Relaxed structures from a DFT study of one Au atom on free-standing pristine monolayer 1T-HfS2

They can include metastable forms and reference structures, such as a clean host or a free molecule. Learned potentials proposed many of the starting structures, and made any amorphous part.

A slab (AuHf16S32, net moment 1 μB), relaxed in r2SCAN+rVV10:
49
Lattice="14.5334 0 0 -7.2667 12.5863 0 0 0 17" pbc="T T F"
S 8.159 8.766 6.622
S -0.908 5.749 6.811
S 6.366 5.701 6.77
S 9.994 5.704 6.787
S 2.709 5.757 6.807
S -2.724 8.936 6.791
S 0.902 8.947 6.783
S 4.549 8.958 6.82
S 4.497 2.591 6.895
S 8.168 2.566 6.868
S -4.593 12.147 6.943
S -0.936 12.073 6.86
S 2.725 12.075 6.868
S 0.871 2.546 7.03
S 11.889 2.558 6.97
S 6.381 12.163 7.009
Hf 8.202 10.74 7.955
Hf 6.322 7.729 8.175
Hf 10.045 7.763 8.197
Hf -0.906 7.869 8.212
Hf 2.709 7.875 8.211
Hf 6.36 1.557 8.341
Hf 9.986 1.582 8.336
Hf 4.527 4.708 8.259
Hf 8.181 4.679 8.268
Hf 11.823 4.681 8.265
Hf 0.901 4.756 8.272
Hf -2.732 10.997 8.287
Hf 0.889 11.012 8.288
Hf 4.502 11.026 8.288
Hf 2.754 1.646 8.463
Hf -0.864 1.601 8.635
S 8.172 6.803 9.633
S -4.62 9.904 9.606
S 6.357 3.685 9.719
S 9.98 3.687 9.736
S -2.738 6.848 9.685
S 4.547 6.833 9.673
S 0.906 6.863 9.679
S 6.324 9.808 9.71
S -0.934 9.936 9.704
S 2.709 9.937 9.706
S 4.547 0.471 9.783
S 8.159 0.498 9.772
S 11.731 0.477 9.839
S -0.939 3.846 9.812
S 2.754 3.813 9.766
S 1.019 1.258 10.367
Au 7.414 11.766 10.378

A slab (AuHf16S32, net moment 1 μB), relaxed in r2SCAN+rVV10:
49
Lattice="14.5334 0 0 -7.2667 12.5863 0 0 0 17" pbc="T T F"
S 4.536 2.621 6.668
S 8.178 2.62 6.669
S -0.909 5.766 6.749
S 2.701 5.782 6.71
S 6.356 5.774 6.668
S 10.011 5.782 6.707
S -2.73 8.918 6.748
S -0.909 12.038 6.709
S 0.854 2.608 6.772
S 11.858 2.608 6.773
S 0.911 8.919 6.751
S 4.526 8.969 6.774
S 8.184 8.97 6.771
S -4.582 12.025 6.771
S 2.763 12.025 6.775
S 6.355 12.063 6.902
Hf 2.763 1.598 8.096
Hf 6.357 1.577 8.134
Hf 9.947 1.598 8.099
Hf 4.54 4.719 8.133
Hf 8.172 4.721 8.132
Hf 6.355 7.819 8.096
Hf 0.916 4.735 8.184
Hf 11.795 4.733 8.182
Hf -0.911 7.868 8.169
Hf 2.719 7.854 8.185
Hf 9.995 7.854 8.181
Hf -2.712 11.018 8.182
Hf 0.89 11.017 8.185
Hf -0.909 1.62 8.286
Hf -6.324 10.992 8.284
Hf 4.501 10.994 8.29
S 4.556 0.545 9.573
S 8.156 0.546 9.576
S 2.75 3.676 9.574
S 6.357 3.672 9.572
S 9.964 3.678 9.574
S -2.725 6.821 9.62
S 0.902 6.82 9.623
S 4.549 6.793 9.574
S 8.165 6.794 9.572
S -0.911 9.961 9.622
S -0.911 3.706 9.678
S -4.514 9.948 9.676
S 2.693 9.947 9.681
S 1.106 0.64 9.757
S 11.609 0.638 9.761
S 6.359 9.736 9.757
Au 6.358 12.064 10.332

A slab (AuHf16S32, net moment 1 μB), relaxed in r2SCAN+rVV10:
49
Lattice="14.5334 0 0 -7.2667 12.5863 0 0 0 17" pbc="T T F"
S 4.561 2.637 5.946
S 11.786 2.637 5.944
S 8.173 8.892 5.942
S 0.906 2.639 5.952
S 8.172 2.627 5.982
S -0.915 5.776 5.975
S 2.728 5.775 5.976
S 6.359 5.769 5.981
S 9.987 5.769 5.98
S -2.726 8.911 5.975
S 0.907 8.918 5.98
S 4.538 8.911 5.975
S -4.53 12.058 5.95
S -0.904 12.067 5.977
S 2.717 12.067 5.976
S 6.343 12.058 5.95
Hf 2.748 1.591 7.349
Hf 8.171 10.981 7.344
Hf 6.359 1.575 7.418
Hf 9.987 1.574 7.414
Hf 13.596 1.593 7.35
Hf -2.728 4.724 7.415
Hf 0.906 4.723 7.4
Hf 4.537 4.723 7.416
Hf 8.173 4.723 7.419
Hf -4.541 7.869 7.414
Hf -0.91 7.87 7.417
Hf 2.722 7.872 7.418
Hf 6.352 7.865 7.414
Hf -2.731 11.019 7.4
Hf 0.904 11.013 7.418
Hf 4.542 11.019 7.4
S 0.906 0.525 8.782
S 4.523 0.532 8.833
S 11.822 0.533 8.832
S -0.909 3.656 8.832
S 2.72 3.656 8.833
S 0.906 6.812 8.848
S -4.559 9.977 8.83
S -0.917 9.97 8.849
S 2.73 9.97 8.849
S 6.371 9.977 8.83
S 8.174 0.529 8.854
S 6.353 3.671 8.853
S 9.994 3.671 8.851
S -2.729 6.82 8.853
S 4.542 6.82 8.854
S 8.173 6.825 8.851
Au 0.897 0.493 11.058

A slab (AuHf16S32, net moment 1 μB), relaxed in r2SCAN+rVV10:
49
Lattice="14.5334 0 0 -7.2667 12.5863 0 0 0 17" pbc="T T F"
S 0.873 2.603 6.446
S 4.541 2.634 6.404
S 8.172 2.633 6.403
S 11.84 2.604 6.445
S -0.911 5.748 6.379
S 2.732 5.766 6.403
S 6.355 5.77 6.421
S 9.979 5.765 6.402
S -2.731 8.914 6.371
S 0.909 8.915 6.371
S 4.547 8.911 6.404
S 8.164 8.91 6.403
S -4.563 12.074 6.38
S -0.911 12.067 6.371
S 2.742 12.074 6.38
S 6.356 12.101 6.446
Hf 2.747 1.579 7.832
Hf 6.356 1.57 7.821
Hf 9.964 1.578 7.833
Hf 0.921 4.742 7.832
Hf 11.788 4.74 7.832
Hf -4.54 7.871 7.82
Hf -0.912 7.865 7.805
Hf 2.718 7.871 7.821
Hf -2.73 11.017 7.805
Hf 0.907 11.015 7.804
Hf 4.53 10.993 7.834
Hf 8.18 10.988 7.832
Hf 13.621 1.575 7.882
Hf 4.539 4.721 7.866
Hf 8.17 4.723 7.865
Hf 6.354 7.865 7.866
S -0.91 9.965 9.238
S 1.026 0.455 9.333
S 4.555 0.511 9.261
S 8.158 0.511 9.261
S 11.695 0.462 9.331
S 2.713 3.667 9.294
S 6.356 3.658 9.284
S 9.997 3.668 9.293
S -0.913 3.805 9.332
S -2.723 6.839 9.261
S 0.901 6.838 9.261
S 4.527 6.826 9.284
S 8.184 6.825 9.283
S -4.524 9.957 9.261
S 2.703 9.959 9.262
S 6.356 9.975 9.294
Au -0.882 1.576 10.629
